Relaxed point defects in HfTaC2 (I41/amd)

Each is one defect in a periodic cell, named by the atoms that it adds and removes. Nearby atoms may have rearranged, and its site needn't be the most stable one. Unless it was free, the lattice is the bulk crystal's, which may come from another functional.

One C vacancy (C39Hf20Ta20), relaxed in r2SCAN:
79
Lattice="-9.0756 4.5378 0 -4.5378 -9.0756 0 -9.0756 -4.5378 9.1021" pbc="T T T"
Ta -6.78 -6.839 0.016
C -11.346 -4.531 0.026
C -6.804 -4.529 0.022
Ta -11.364 -2.299 0.021
Ta -6.806 -2.266 0.004
Ta -2.257 -2.237 0.02
C -11.346 -0.002 0.026
C -6.809 -0.009 0.021
C -2.268 -0.004 0.023
Ta -6.831 2.297 0.017
C -9.071 -9.081 2.287
Ta -6.952 -9.075 2.273
C -11.347 -6.792 2.255
Hf -9.075 -6.807 2.268
C -6.804 -6.824 2.255
C -4.536 -4.574 2.298
Ta -11.2 -4.539 2.277
C -9.079 -4.532 2.295
Ta -6.838 -4.549 2.279
C -11.342 -2.282 2.257
C -6.806 -2.27 2.254
Hf -4.543 -2.299 2.275
Hf -13.61 -2.231 2.273
Hf -9.07 -2.239 2.277
Ta -11.344 0 2.269
C -9.077 0.037 2.297
Ta -6.774 0.012 2.276
Hf -9.079 2.23 2.273
C -11.346 2.28 2.254
C -11.349 -9.077 4.531
Hf -15.878 -6.796 4.537
Hf -11.354 -6.791 4.539
C -15.878 -4.542 4.527
C -11.35 -4.535 4.525
C -6.802 -4.538 4.53
Hf -15.876 -2.284 4.539
Hf -11.347 -2.28 4.537
Hf -6.805 -2.27 4.548
C -11.345 0.001 4.53
Ta -13.61 -9.065 4.562
Ta -9.075 -9.062 4.569
C -18.157 -6.81 4.573
C -13.611 -6.798 4.565
C -9.076 -6.808 4.575
Ta -9.081 -4.545 4.581
C -13.617 -2.278 4.564
C -9.07 -2.261 4.571
Ta -13.613 -0.024 4.564
Ta -13.615 -4.532 4.657
Ta -13.604 -11.32 6.82
C -11.342 -11.342 6.844
Hf -15.883 -9.077 6.829
C -13.613 -9.077 6.812
Hf -11.34 -9.075 6.828
Ta -18.156 -6.81 6.824
C -15.885 -6.808 6.848
Ta -13.612 -6.835 6.823
C -11.345 -6.809 6.845
Ta -9.085 -6.819 6.829
C -18.154 -4.538 6.812
Hf -15.896 -4.535 6.826
C -13.615 -4.537 6.785
Hf -11.34 -4.536 6.819
C -9.074 -4.54 6.827
C -15.882 -2.268 6.846
C -11.346 -2.264 6.845
Ta -13.608 -2.248 6.823
Hf -15.877 -0.002 6.818
C -13.611 0.001 6.807
Hf -9.075 -4.54 9.014
C -13.619 -11.35 9.092
Hf -18.142 -9.082 9.082
Hf -13.611 -9.078 9.095
C -18.137 -6.804 9.082
C -13.625 -6.81 9.082
Hf -18.155 -4.532 9.092
Hf -13.62 -4.533 9.069
C -18.144 -2.264 9.092
C -13.616 -2.269 9.073
